Relaxed structures from a DFT study of the gas-phase silylation Ir(acac)(CO)2 + Si2H6 → Ir(SiH3)(CO)2 + SiH3OC(CH3)(CHC(CH3)(O)); acac: acetylacetonate

They can include metastable forms and fragments. Learned potentials proposed many of the starting structures.

An intermediate (7 C, 13 H, 1 Ir, 4 O and 2 Si atoms, singlet), relaxed in ωB97X-D3(BJ):
27
pbc="F F F"
Ir 0.248 0.817 -1.147
C -2.437 -2.605 -0.314
H -3.305 -2.316 -0.925
H -1.856 -3.338 -0.895
H -2.778 -3.069 0.62
C -1.571 -1.39 -0.078
O -1.25 -0.753 -1.122
C -1.198 -1.061 1.247
H -1.547 -1.728 2.035
C -0.519 0.091 1.655
C -0.322 0.36 3.125
H -0.829 -0.379 3.759
H 0.758 0.349 3.34
H -0.693 1.369 3.361
O -0.022 0.997 0.899
C 0.721 0.617 -2.927
O 1.039 0.48 -4.014
C -1.071 2.34 -1.38
O -1.723 3.255 -1.516
Si 1.942 -0.812 -0.681
H 3.236 -0.564 -1.38
H 1.491 -2.176 -1.087
H 2.226 -0.843 0.78
Si 2.05 2.322 -0.894
H 1.572 3.69 -0.538
H 2.881 2.468 -2.122
H 2.956 1.878 0.202
